Relaxed crystal structures

Ba2GdCu3O6 (P4/mmm), relaxed in r2SCAN+U:
{"group": "P4/mmm", "cell": {"a": 3.871, "c": 11.876}, "sites": [["Ba", "2g", 0, 0, 0.3064], ["Gd", "1a", 0, 0, 0], ["Cu", "1d", 0.5, 0.5, 0.5], ["Cu", "2h", 0.5, 0.5, 0.1412], ["O", "2h", 0.5, 0.5, 0.3475], ["O", "4i", 0, 0.5, 0.1235]]}
